Relaxed point defects in Al4Si2C5 (P21/c)

Each is one defect in a periodic cell, named by the atoms that it adds and removes. Nearby atoms may have rearranged, and its site needn't be the most stable one. Unless it was free, the lattice is the bulk crystal's, which may come from another functional.

One C vacancy (Al32C39Si16, charge -4), loosely relaxed in r2SCAN:
87
Lattice="0.7535 6.4884 -5.5248 0.7535 -6.4884 -5.5248 -13.5251 0 -0.0031" pbc="T T T"
Si -2.052 -0.923 -10.105
C -12.108 -0.839 -9.759
Al -8.874 -0.734 -9.176
C -6.919 2.31 -9.032
C -6.703 -0.745 -8.85
Si -4.776 -0.871 -8.651
Al -11.349 -2.406 -8.593
Al -11.477 0.823 -8.491
Al -4.086 2.484 -8.529
C -9.338 -2.51 -8.398
C -1.75 -0.933 -8.302
C -9.522 0.891 -8.322
C -1.979 2.549 -8.213
Al -7.131 -2.489 -8.048
Si -6.474 0.883 -7.927
Al 0.027 2.277 -7.882
Al 0.142 -0.672 -7.808
C -4.566 0.748 -7.738
C -4.359 -2.312 -7.556
Al -2.273 0.74 -7.396
Si -2.443 -2.335 -7.34
Si -2.437 4.148 -7.344
C -12.524 -2.455 -6.912
C -12.504 4.071 -6.904
Si -9.222 0.915 -6.483
Al -9.259 -2.498 -6.402
Al -9.247 3.981 -6.407
C -7.297 -5.549 -6.267
C -7.301 0.939 -6.266
C -7.084 -2.495 -6.082
C -7.085 3.992 -6.087
Al -11.825 -4.075 -5.878
Si -5.17 -2.366 -5.889
Al -11.697 -0.604 -5.906
Al -11.829 2.262 -5.944
Si -5.169 4.123 -5.894
Al -11.674 5.698 -5.876
Al -4.495 -5.738 -5.766
Al -4.471 0.751 -5.772
C -9.69 5.773 -5.651
C -9.916 -4.138 -5.554
C -9.675 -0.724 -5.626
C -2.09 -2.33 -5.518
C -9.903 2.377 -5.536
C -2.087 4.125 -5.521
C -2.298 -5.771 -5.413
C -2.365 0.728 -5.387
Al -0.31 0.774 -5.441
Al -7.539 -0.745 -5.287
Al -7.508 5.743 -5.291
Al -0.297 -5.723 -5.158
Si -6.852 -4.122 -5.166
Al -0.165 -2.323 -5.221
Si -6.862 2.363 -5.168
Al -0.164 4.042 -5.214
C -4.937 -3.995 -4.979
C -4.945 2.501 -4.973
C -4.73 -0.942 -4.792
C -4.727 5.554 -4.803
Al -2.743 -3.968 -4.66
Si -2.816 -0.899 -4.567
Al -2.765 2.507 -4.642
C 0.509 -4.022 -4.216
C -12.875 -0.859 -4.055
C 0.497 2.488 -4.057
Si -9.583 -4.157 -3.727
Si -9.596 2.352 -3.722
Al -9.659 -0.745 -3.644
C -7.673 2.311 -3.495
C -7.462 -0.745 -3.316
Al -12.096 -2.537 -3.063
Si -5.545 -0.885 -3.13
Al -12.232 0.854 -3.146
Al -4.887 2.494 -3.007
C -10.086 -2.537 -2.877
C -10.314 0.901 -2.792
C -2.478 -0.893 -2.741
C -2.7 2.521 -2.644
Al -7.887 -2.499 -2.53
Al -0.567 -0.875 -2.419
Si -7.232 0.88 -2.402
Al -0.71 2.51 -2.431
C -5.31 0.743 -2.21
C -5.109 -2.311 -2.031
Al -3.134 0.736 -1.884
C 0.122 0.809 -1.383
Si -9.962 0.911 -0.97

One C vacancy (Al32C39Si16, charge +2), loosely relaxed in r2SCAN:
87
Lattice="0.7535 6.4884 -5.5248 0.7535 -6.4884 -5.5248 -13.5251 0 -0.0031" pbc="T T T"
Si -2.087 -0.896 -10.103
C -12.125 -0.795 -9.66
Al -8.766 -0.847 -9.229
C -6.946 2.292 -9.034
C -6.741 -0.739 -8.847
Al -11.305 -2.476 -8.598
Si -4.778 -0.861 -8.638
Al -11.309 0.854 -8.604
Al -4.112 2.483 -8.53
C -9.36 -2.531 -8.406
C -1.749 -0.896 -8.281
C -1.953 2.519 -8.184
Al -6.933 -2.523 -8.03
Al 0.15 -0.823 -7.973
Al 0.011 2.451 -7.985
Si -6.486 0.876 -7.928
C -4.583 0.753 -7.732
C -4.396 -2.318 -7.567
Al -2.416 0.73 -7.424
Si -2.462 -2.343 -7.349
Si -2.462 4.145 -7.343
C -12.558 -2.434 -6.917
C 0.904 0.816 -6.915
C -12.553 4.058 -6.916
Al -9.16 -2.48 -6.42
Al -9.164 3.996 -6.41
C -7.284 -5.556 -6.273
Si -9.199 0.868 -6.285
C -7.332 0.931 -6.283
C -7.082 -2.518 -6.082
C -7.085 3.981 -6.081
Al -11.814 -4.08 -5.885
Si -5.15 -2.39 -5.881
Al -11.813 2.414 -5.86
Si -5.154 4.104 -5.872
Al -11.676 5.718 -5.853
Al -4.534 -5.739 -5.774
Al -11.701 -0.785 -5.836
Al -4.488 0.758 -5.772
C -9.731 5.783 -5.653
C -9.919 -4.138 -5.591
C -9.759 -0.749 -5.648
C -9.922 2.376 -5.554
C -2.142 -2.352 -5.52
C -2.134 4.148 -5.518
C -2.322 -5.77 -5.416
C -2.337 0.719 -5.425
Al -7.249 -0.754 -5.263
Al -7.32 5.752 -5.283
Al -0.363 -5.712 -5.19
Si -6.844 -4.143 -5.179
Al -0.251 -2.392 -5.206
Al -0.381 0.778 -5.199
Si -6.857 2.367 -5.166
Al -0.241 4.09 -5.203
C -4.941 -3.998 -4.964
C -4.944 2.487 -4.974
C -4.782 -0.925 -4.809
C -4.772 5.558 -4.797
Al -2.805 -3.987 -4.664
Al -2.804 2.514 -4.658
Si -2.843 -0.907 -4.581
C -12.94 -0.805 -4.152
C 0.529 -4.062 -4.134
C 0.483 2.436 -4.148
Si -9.513 -3.963 -3.836
Si -9.563 2.344 -3.694
Al -9.541 -0.749 -3.635
C -7.666 2.3 -3.508
C -7.46 -0.745 -3.323
Al -12.077 -2.452 -3.082
Si -5.521 -0.862 -3.112
Al -12.176 0.842 -3.098
Al -4.897 2.484 -3.012
C -10.131 -2.532 -2.884
C -2.526 -0.897 -2.758
C -10.282 0.879 -2.796
C -2.719 2.523 -2.662
Al -7.64 -2.507 -2.492
Al -0.768 2.472 -2.455
Al -0.639 -0.837 -2.431
Si -7.225 0.879 -2.406
C -5.312 0.746 -2.206
C -5.155 -2.326 -2.04
Al -3.185 0.737 -1.891
C 0.109 0.813 -1.384
Si -9.931 0.884 -0.97

One C vacancy (Al32C39Si16, charge -3, atomic moments summing to 0.4 μB), relaxed in r2SCAN:
87
Lattice="0.7535 6.4884 -5.5248 0.7535 -6.4884 -5.5248 -13.5251 0 -0.0031" pbc="T T T"
Si -2.056 -0.915 -10.106
C -12.132 -0.82 -9.704
Al -8.857 -0.734 -9.17
C -6.907 2.313 -9.03
C -6.7 -0.745 -8.85
Si -4.778 -0.871 -8.653
Al -11.321 -2.431 -8.599
Al -4.11 2.493 -8.532
C -9.33 -2.515 -8.4
Al -11.449 0.84 -8.449
C -1.739 -0.918 -8.297
C -9.504 0.891 -8.32
C -1.978 2.551 -8.212
Al -7.118 -2.492 -8.05
Si -6.472 0.882 -7.927
Al 0.009 2.389 -7.876
Al 0.148 -0.764 -7.79
C -4.559 0.748 -7.739
C -4.357 -2.309 -7.557
Al -2.333 0.743 -7.406
Si -2.444 -2.335 -7.342
Si -2.447 4.155 -7.345
C -12.528 -2.515 -6.921
C -12.507 4.126 -6.897
Si -9.207 0.907 -6.483
Al -9.235 -2.507 -6.401
Al -9.235 3.981 -6.403
C -7.293 -5.549 -6.266
C -7.29 0.939 -6.263
C -7.083 -2.499 -6.084
C -7.087 3.991 -6.084
Al -11.824 2.328 -5.971
Al -11.818 -4.096 -5.867
Si -5.169 -2.366 -5.891
Al -11.669 -0.69 -5.921
Si -5.169 4.124 -5.892
Al -11.673 5.721 -5.854
Al -4.512 -5.739 -5.769
Al -4.493 0.75 -5.77
C -9.67 -0.731 -5.627
C -9.694 5.772 -5.645
C -9.913 -4.141 -5.549
C -2.097 -2.332 -5.518
Al -0.35 0.756 -5.465
C -9.909 2.365 -5.542
C -2.096 4.129 -5.521
C -2.304 -5.768 -5.414
C -2.378 0.727 -5.395
Al -7.518 -0.746 -5.286
Al -7.499 5.744 -5.29
Al -0.319 -5.721 -5.153
Si -6.849 -4.123 -5.167
Al -0.184 -2.346 -5.211
Si -6.857 2.363 -5.166
Al -0.187 4.062 -5.199
C -4.935 -3.993 -4.981
C -4.943 2.504 -4.972
C -4.738 -0.943 -4.792
C -4.727 5.555 -4.801
Al -2.767 -3.967 -4.665
Si -2.828 -0.898 -4.57
Al -2.784 2.509 -4.649
C 0.498 -4.036 -4.172
C -12.87 -0.843 -4.096
C 0.51 2.463 -4.109
Si -9.571 -4.156 -3.724
Si -9.59 2.347 -3.723
Al -9.632 -0.745 -3.641
C -7.671 2.31 -3.498
C -7.463 -0.744 -3.316
Al -12.21 0.85 -3.156
Al -12.072 -2.511 -3.067
Si -5.548 -0.882 -3.13
Al -4.897 2.497 -3.008
C -10.081 -2.535 -2.876
C -10.305 0.896 -2.79
C -2.481 -0.888 -2.746
C -2.698 2.523 -2.65
Al -7.874 -2.498 -2.526
Al -0.574 -0.849 -2.427
Si -7.232 0.88 -2.403
Al -0.716 2.476 -2.448
C -5.311 0.745 -2.211
C -5.113 -2.306 -2.031
Al -3.151 0.739 -1.888
C 0.124 0.808 -1.381
Si -9.957 0.908 -0.967

One C vacancy (Al32C39Si16, charge +1, atomic moments summing to 0.4 μB), loosely relaxed in r2SCAN:
87
Lattice="0.7535 6.4884 -5.5248 0.7535 -6.4884 -5.5248 -13.5251 0 -0.0031" pbc="T T T"
Si -2.077 -0.895 -10.102
C -12.085 -0.783 -9.631
Al -8.781 -0.749 -9.241
C -6.922 2.289 -9.061
C -6.734 -0.735 -8.873
Si -4.784 -0.867 -8.654
Al -11.281 -2.46 -8.583
Al -11.197 0.863 -8.517
Al -4.148 2.49 -8.538
C -9.326 -2.482 -8.419
C -1.73 -0.892 -8.277
C -1.939 2.523 -8.182
Al -7.04 -2.501 -8.061
Al 0.167 -0.808 -7.952
Al 0.024 2.44 -7.97
Si -6.493 0.877 -7.943
C -4.583 0.749 -7.734
C -4.372 -2.307 -7.567
Al -2.421 0.736 -7.427
Si -2.453 -2.34 -7.344
Si -2.452 4.146 -7.339
C -12.541 -2.43 -6.9
C 0.884 0.816 -6.877
C -12.537 4.06 -6.895
Al -9.177 -2.478 -6.429
Si -9.303 0.863 -6.366
Al -9.181 3.962 -6.408
C -7.274 -5.551 -6.289
C -7.386 0.937 -6.322
C -7.083 -2.502 -6.101
C -7.088 3.981 -6.101
Al -11.794 -4.086 -5.87
Si -5.161 -2.369 -5.896
Si -5.165 4.109 -5.889
Al -4.555 -5.744 -5.78
Al -11.682 -0.787 -5.813
Al -4.492 0.749 -5.769
Al -11.821 2.412 -5.834
Al -11.65 5.725 -5.838
C -9.694 5.777 -5.686
C -9.896 -4.12 -5.649
C -9.737 -0.768 -5.596
C -2.117 -2.354 -5.512
C -9.938 2.376 -5.523
C -2.114 4.145 -5.509
C -2.301 -5.768 -5.41
C -2.338 0.72 -5.421
Al -7.408 -0.745 -5.29
Al -7.406 5.747 -5.316
Al -0.337 -5.709 -5.155
Si -6.841 -4.13 -5.197
Al -0.229 -2.393 -5.181
Al -0.385 0.776 -5.194
Si -6.879 2.358 -5.192
Al -0.226 4.095 -5.178
C -4.934 -3.99 -4.979
C -4.958 2.485 -4.984
C -4.757 -0.934 -4.805
C -4.749 5.552 -4.801
Al -2.808 -3.987 -4.662
Al -2.807 2.514 -4.652
Si -2.836 -0.91 -4.573
C -12.957 -4.072 -4.105
C -12.923 -0.807 -4.129
C 0.489 2.442 -4.12
Si -9.533 -4.1 -3.863
Si -9.566 2.349 -3.706
Al -9.565 -0.767 -3.616
C -7.665 2.303 -3.517
C -7.465 -0.751 -3.33
Al -12.051 -2.472 -3.06
Si -5.533 -0.878 -3.126
Al -12.176 0.847 -3.086
Al -4.927 2.492 -3.017
C -10.098 -2.596 -2.882
C -2.505 -0.894 -2.751
C -10.281 0.885 -2.806
C -2.71 2.525 -2.657
Al -7.769 -2.52 -2.528
Al -0.622 -0.843 -2.412
Si -7.222 0.877 -2.421
Al -0.76 2.481 -2.439
C -5.309 0.74 -2.216
C -5.128 -2.32 -2.038
Al -3.182 0.739 -1.888
C 0.124 0.812 -1.365
Si -9.925 0.9 -0.997

One Al vacancy (Al31C40Si16, charge -2, atomic moments summing to 0.5 μB), loosely relaxed in r2SCAN:
87
Lattice="0.7535 6.4884 -5.5248 0.7535 -6.4884 -5.5248 -13.5251 0 -0.0031" pbc="T T T"
Si -2.091 -0.909 -10.089
C -12.155 -0.822 -9.656
Al -8.869 -0.734 -9.171
C -6.889 2.307 -9.02
C -6.718 -0.743 -8.835
Al -11.456 0.903 -8.661
Al -11.303 -2.47 -8.601
Si -4.796 -0.875 -8.641
Al -4.137 2.499 -8.54
C -9.333 -2.524 -8.398
C -1.726 -0.891 -8.268
C -9.553 0.895 -8.312
C -1.919 2.531 -8.182
Al -7.138 -2.495 -8.044
Al 0.106 2.572 -8.022
Al 0.172 -0.829 -7.936
Si -6.481 0.878 -7.915
C -4.562 0.752 -7.733
C -4.346 -2.301 -7.546
Al -2.4 0.752 -7.424
Si -2.429 -2.337 -7.318
Si -2.431 4.146 -7.338
C -12.512 -2.434 -6.902
C 0.887 0.836 -6.916
C 0.887 4.052 -6.806
Si -9.217 0.908 -6.484
Al -9.252 -2.509 -6.393
Al -9.215 3.977 -6.417
C -7.303 -5.552 -6.262
C -7.304 0.942 -6.259
C -7.089 -2.496 -6.079
C -7.063 3.993 -6.057
Si -5.164 -2.362 -5.884
Al -11.821 2.452 -5.896
Si -5.151 4.124 -5.868
Al -11.693 5.651 -5.883
Al -4.498 -5.739 -5.766
Al -11.836 -4.109 -5.808
Al -11.695 -0.752 -5.795
Al -4.5 0.75 -5.766
C -9.712 -0.719 -5.631
C -9.713 5.76 -5.646
C -9.924 -4.142 -5.538
C -2.073 -2.346 -5.503
C -9.924 2.356 -5.547
C -2.156 4.134 -5.497
C -2.356 -5.792 -5.435
C -2.348 0.737 -5.427
Al -7.514 -0.744 -5.285
Al -7.487 5.744 -5.278
Al -0.388 -5.754 -5.243
Si -6.851 -4.124 -5.172
Al -0.38 0.812 -5.239
Si -6.855 2.364 -5.154
Al -0.264 4.09 -5.164
Al -0.159 -2.395 -5.073
C -4.934 -3.989 -4.978
C -4.94 2.495 -4.957
C -4.719 -0.935 -4.792
C -4.748 5.562 -4.78
Al -2.748 -3.984 -4.654
Si -2.803 -0.91 -4.575
Al -2.811 2.508 -4.641
C 0.375 -4.177 -4.243
C 0.525 -0.681 -4.236
C 0.493 2.455 -4.121
Si -9.573 -4.149 -3.715
Si -9.585 2.336 -3.721
Al -9.62 -0.754 -3.627
C -7.674 2.309 -3.493
C -7.445 -0.735 -3.323
Si -5.527 -0.866 -3.131
Al -12.204 0.814 -3.13
Al -4.91 2.501 -2.99
C -9.872 -2.54 -2.858
C -2.453 -0.905 -2.75
C -10.302 0.891 -2.785
C -2.689 2.522 -2.644
Al -7.725 -2.498 -2.493
Al -0.504 -0.949 -2.492
Si -7.233 0.88 -2.398
Al -0.719 2.457 -2.424
C -5.312 0.749 -2.206
C -5.115 -2.306 -2.029
Al -3.157 0.72 -1.905
C 0.133 0.782 -1.39
Si -9.969 0.901 -0.956

One Si vacancy (Al32C40Si15, charge -4), loosely relaxed in r2SCAN:
87
Lattice="0.7535 6.4884 -5.5248 0.7535 -6.4884 -5.5248 -13.5251 0 -0.0031" pbc="T T T"
Si -2.112 -0.915 -10.096
C -12.163 -0.794 -9.683
Al -8.645 -0.706 -9.122
C -6.699 -0.849 -8.943
Al -11.272 -2.457 -8.616
Si -4.902 -0.745 -8.62
Al -11.333 0.832 -8.626
Al -4.899 2.359 -8.547
C -9.358 -2.497 -8.414
C -1.715 -0.906 -8.274
C -9.464 0.908 -8.292
Al -6.881 -2.476 -8.062
C -1.771 2.519 -8.143
Al 0.15 -0.83 -7.951
Al 0.101 2.466 -7.965
C -4.358 0.723 -7.737
C -4.395 -2.305 -7.58
Al -2.466 0.785 -7.389
Si -2.482 4.058 -7.392
Si -2.487 -2.332 -7.348
C -12.53 -2.436 -6.91
C -12.549 0.796 -6.901
C -12.49 4.063 -6.899
Si -9.045 0.908 -6.472
Al -9.148 -2.507 -6.439
Al -9.168 4.014 -6.365
C -7.278 -5.557 -6.276
C -7.073 -2.469 -6.138
C -7.244 0.918 -6.069
C -7.089 3.973 -6.112
Al -5.234 0.723 -6.049
Al -11.764 -4.079 -5.86
Si -5.156 -2.357 -5.885
Si -5.168 4.098 -5.907
Al -4.554 -5.723 -5.756
Al -11.598 -0.792 -5.846
Al -11.723 2.414 -5.848
Al -11.648 5.709 -5.824
C -9.667 -0.733 -5.63
C -9.724 5.782 -5.63
C -9.875 -4.133 -5.546
C -2.153 -2.358 -5.504
C -9.845 2.355 -5.528
C -2.154 4.117 -5.527
C -2.34 -5.757 -5.406
C -2.153 0.715 -5.39
Al -7.298 5.733 -5.272
Al -0.392 -5.695 -5.202
Si -6.885 -4.079 -5.232
Al -0.258 -2.402 -5.184
Al -7.487 -0.77 -5.245
Al -0.281 0.774 -5.217
Al -0.262 4.076 -5.208
Si -6.9 2.392 -5.113
C -4.96 -3.976 -4.961
C -4.954 2.479 -4.993
C -4.765 -0.875 -4.839
C -4.775 5.558 -4.806
Al -2.879 2.416 -4.733
Si -2.858 -0.822 -4.628
Al -2.907 -3.966 -4.548
C 0.558 -4.054 -4.148
C -12.859 -0.829 -4.136
C 0.541 2.45 -4.141
Si -9.438 -4.161 -3.706
Si -9.542 2.383 -3.681
C -7.598 -4.026 -3.598
Al -9.563 -0.728 -3.622
C -7.661 2.319 -3.434
C -7.472 -0.74 -3.283
Al -11.977 -2.458 -3.078
Si -5.545 -0.901 -3.142
Al -12.161 0.849 -3.072
Al -4.93 2.497 -3.034
C -10.052 -2.521 -2.856
C -2.527 -0.907 -2.762
C -10.278 0.904 -2.775
C -2.722 2.514 -2.675
Al -7.874 -2.49 -2.532
Al -0.776 2.477 -2.477
Al -0.633 -0.86 -2.443
Si -7.223 0.875 -2.4
C -5.311 0.734 -2.209
C -5.14 -2.379 -2.077
Al -3.217 0.726 -1.895
C 0.113 0.817 -1.386
Si -9.925 0.881 -0.937

One Si vacancy (Al32C40Si15, charge -3, atomic moments summing to 0.5 μB), relaxed in r2SCAN:
87
Lattice="0.7535 6.4884 -5.5248 0.7535 -6.4884 -5.5248 -13.5251 0 -0.0031" pbc="T T T"
Si -2.095 -0.918 -10.103
C -12.162 -0.798 -9.683
Al -8.712 -0.743 -9.156
C -6.676 -0.849 -8.95
Al -11.286 -2.463 -8.613
Si -4.818 -0.784 -8.631
Al -11.332 0.83 -8.629
Al -4.899 2.363 -8.547
C -9.363 -2.502 -8.413
C -1.721 -0.914 -8.279
C -9.442 0.893 -8.298
C -1.78 2.509 -8.143
Al -6.862 -2.491 -8.008
Al 0.149 -0.83 -7.951
Al 0.098 2.462 -7.966
C -4.386 0.709 -7.744
C -4.399 -2.324 -7.581
Al -2.467 0.774 -7.395
Si -2.482 4.051 -7.396
Si -2.476 -2.344 -7.346
C -12.535 -2.439 -6.91
C -12.545 0.794 -6.906
C -12.492 4.063 -6.9
Si -9.05 0.905 -6.468
Al -9.163 -2.499 -6.433
Al -9.182 4.014 -6.365
C -7.292 -5.513 -6.287
C -7.075 -2.445 -6.113
C -7.243 0.919 -6.07
C -7.094 4.002 -6.07
Al -5.236 0.715 -6.036
Al -11.77 -4.081 -5.86
Si -5.146 -2.355 -5.871
Al -11.73 2.41 -5.851
Si -5.157 4.094 -5.905
Al -4.523 -5.714 -5.754
Al -11.605 -0.79 -5.846
Al -11.658 5.714 -5.832
C -9.671 -0.728 -5.626
C -9.724 5.787 -5.64
C -9.88 -4.126 -5.542
C -2.154 -2.361 -5.506
C -9.85 2.354 -5.534
C -2.152 4.115 -5.533
C -2.339 -5.758 -5.408
C -2.159 0.709 -5.403
Al -7.294 5.799 -5.318
Al -0.388 -5.697 -5.201
Si -6.882 -4.062 -5.226
Al -0.257 -2.399 -5.186
Al -7.503 -0.758 -5.224
Al -0.283 0.77 -5.223
Al -0.26 4.072 -5.212
Si -6.892 2.398 -5.109
C -4.963 -3.977 -4.958
C -4.954 2.476 -4.993
C -4.766 -0.875 -4.832
C -4.768 5.556 -4.818
Al -2.866 2.413 -4.742
Si -2.857 -0.824 -4.63
Al -2.901 -3.966 -4.545
C 0.558 -4.055 -4.147
C -12.862 -0.83 -4.136
C 0.537 2.447 -4.144
Si -9.437 -4.156 -3.707
Si -9.551 2.384 -3.687
C -7.595 -4.022 -3.586
Al -9.576 -0.729 -3.617
C -7.666 2.341 -3.442
C -7.477 -0.728 -3.266
Al -11.985 -2.462 -3.077
Si -5.545 -0.898 -3.136
Al -12.165 0.849 -3.08
Al -4.888 2.48 -3.034
C -10.054 -2.526 -2.85
C -2.527 -0.915 -2.767
C -10.282 0.909 -2.778
C -2.721 2.507 -2.681
Al -7.878 -2.479 -2.515
Al -0.774 2.472 -2.479
Al -0.634 -0.864 -2.444
Si -7.216 0.892 -2.401
C -5.309 0.734 -2.205
C -5.147 -2.38 -2.076
Al -3.202 0.717 -1.896
C 0.111 0.815 -1.389
Si -9.941 0.899 -0.945

One interstitial C atom (Al32C41Si16, charge +2), loosely relaxed in r2SCAN:
89
Lattice="0.7535 6.4884 -5.5248 0.7535 -6.4884 -5.5248 -13.5251 0 -0.0031" pbc="T T T"
Si -2.088 -0.903 -10.104
C -12.18 -0.818 -9.68
Al -8.805 -0.787 -9.17
Si -8.666 2.203 -9.1
C -6.848 2.308 -8.996
C -6.703 -0.733 -8.851
Si -4.771 -0.851 -8.658
Al -11.327 -2.48 -8.613
Al -11.443 0.827 -8.605
Al -4.108 2.47 -8.536
C -9.389 -2.517 -8.413
C -1.758 -0.903 -8.281
C -9.529 0.842 -8.299
C -1.998 2.523 -8.186
Al -6.807 -2.51 -8.029
Al -0.049 2.429 -7.963
Al 0.137 -0.842 -7.93
Si -6.436 0.859 -7.904
C -4.542 0.74 -7.731
C -4.426 -2.316 -7.577
Si -2.483 -2.339 -7.357
Al -2.432 0.721 -7.414
Si -2.483 4.144 -7.347
C 0.937 -2.465 -6.926
C 0.842 0.815 -6.92
C -12.574 4.05 -6.927
Al -9.087 -2.369 -6.481
Si -9.175 0.916 -6.466
Al -9.159 4.022 -6.464
C -7.324 -5.512 -6.26
C -7.273 0.95 -6.267
C -7.083 -2.496 -6.076
C -7.103 3.997 -6.103
Si -5.142 -2.37 -5.868
Al -11.808 2.378 -5.887
Al -4.496 -5.723 -5.765
Al -11.906 -4.061 -5.846
Al -4.519 0.775 -5.776
Si -5.149 4.126 -5.849
Al -11.698 5.703 -5.848
Al -11.606 -1.027 -5.697
C -9.734 5.805 -5.677
C -9.678 -0.658 -5.625
C -9.901 2.407 -5.598
C -2.193 -2.339 -5.53
C -2.152 4.144 -5.53
C -2.356 -5.768 -5.423
C -9.964 -3.972 -5.365
C -2.339 0.722 -5.419
Al -7.289 -0.715 -5.258
Al -7.375 5.765 -5.28
Al -0.408 -5.739 -5.195
Si -6.831 -4.116 -5.162
Al -0.32 -2.404 -5.221
Al -0.366 0.752 -5.237
Si -6.858 2.373 -5.171
Al -0.256 4.075 -5.206
C -4.939 -3.985 -4.971
C -4.941 2.511 -4.973
C -4.79 -0.902 -4.806
C -4.762 5.576 -4.803
Al -2.807 -3.978 -4.662
Al -2.803 2.51 -4.666
C -10.574 -2.8 -4.587
Si -2.859 -0.886 -4.584
C 0.39 -4.091 -4.15
C 0.476 2.422 -4.157
C 0.539 -0.816 -4.139
Si -9.568 2.411 -3.731
Al -9.481 -0.649 -3.642
C -7.673 2.319 -3.513
C -7.467 -0.732 -3.298
C -10.202 -2.586 -3.135
Al -12.214 -2.478 -3.147
Si -5.508 -0.817 -3.116
Al -12.204 0.837 -3.11
Al -4.887 2.492 -3.018
C -2.553 -0.895 -2.756
C -10.307 0.941 -2.786
C -2.732 2.525 -2.664
Al -7.378 -2.513 -2.475
Al -0.776 2.464 -2.474
Al -0.662 -0.834 -2.421
Si -7.235 0.91 -2.397
C -5.328 0.77 -2.197
C -5.201 -2.318 -2.054
Al -3.187 0.745 -1.892
C 0.098 0.812 -1.375
Si -9.936 0.893 -0.985

One interstitial C atom (Al32C41Si16, charge +4), loosely relaxed in r2SCAN:
89
Lattice="0.7535 6.4884 -5.5248 0.7535 -6.4884 -5.5248 -13.5251 0 -0.0031" pbc="T T T"
Si -2.109 -0.9 -10.117
C 1.306 -0.808 -9.686
Al -8.762 -0.811 -9.196
Si -8.772 2.203 -9.097
C -6.921 2.291 -8.992
C -6.696 -0.748 -8.845
Al -11.358 -2.466 -8.623
Si -4.751 -0.834 -8.644
Al -11.464 0.811 -8.624
C -9.436 -2.509 -8.488
Al -4.106 2.465 -8.526
C -1.81 -0.906 -8.294
C -9.558 0.781 -8.264
C -1.988 2.518 -8.179
Al -6.619 -2.526 -8.022
Al 0.078 -0.856 -7.989
Al -0.042 2.447 -7.966
Si -6.459 0.847 -7.913
C -4.563 0.749 -7.719
C -4.443 -2.334 -7.584
Si -2.493 -2.349 -7.359
Al -2.433 0.723 -7.418
Si -2.485 4.138 -7.344
C 0.905 -2.449 -6.924
C 0.841 0.789 -6.904
C -12.579 4.048 -6.923
Al -9.004 -2.478 -6.62
Si -9.12 0.988 -6.507
Al -9.134 4.059 -6.411
C -7.31 -5.528 -6.259
C -7.306 0.897 -6.24
C -7.07 -2.508 -6.09
C -7.113 3.974 -6.102
Al -11.895 -4.073 -5.868
Si -5.114 -2.411 -5.858
Al -11.828 -0.81 -5.856
Al -11.829 2.396 -5.866
Si -5.143 4.096 -5.854
Al -4.493 -5.717 -5.764
Al -4.478 0.779 -5.771
Al -11.724 5.715 -5.848
C -9.775 5.83 -5.678
C -9.912 2.351 -5.59
C -2.214 -2.343 -5.531
C -2.173 4.147 -5.531
C -2.365 -5.766 -5.421
C -9.916 -1.138 -5.417
C -2.371 0.722 -5.422
C -9.986 -3.825 -5.348
Al -7.198 5.764 -5.254
Al -0.419 -5.728 -5.204
Al -0.331 -2.41 -5.216
Al -7.03 -0.743 -5.217
Al -0.423 0.786 -5.203
Si -6.862 2.359 -5.15
Al -0.281 4.085 -5.21
Si -6.857 -4.124 -5.145
C -4.956 2.494 -4.972
C -4.954 -4 -4.95
C -4.831 -0.905 -4.81
C -4.804 5.576 -4.818
Al -2.811 -3.984 -4.651
C -10.084 -2.426 -4.69
Al -2.802 2.517 -4.664
Si -2.868 -0.891 -4.583
C 0.45 2.427 -4.163
C 0.435 -4.071 -4.145
C 0.523 -0.806 -4.146
Si -9.56 2.424 -3.722
Al -9.434 -0.612 -3.521
C -7.676 2.322 -3.501
C -7.454 -0.731 -3.298
C -10.203 -2.517 -3.181
Al -12.215 -2.463 -3.113
Si -5.494 -0.825 -3.079
Al -12.212 0.844 -3.11
Al -4.855 2.471 -3.021
C -2.57 -0.901 -2.76
C -10.312 0.967 -2.79
C -2.745 2.522 -2.667
Al -7.397 -2.529 -2.482
Al -0.794 2.47 -2.467
Al -0.677 -0.83 -2.434
Si -7.214 0.916 -2.396
C -5.32 0.768 -2.191
C -5.205 -2.333 -2.051
Al -3.187 0.739 -1.887
C 0.09 0.824 -1.381
Si -9.896 0.848 -1.015
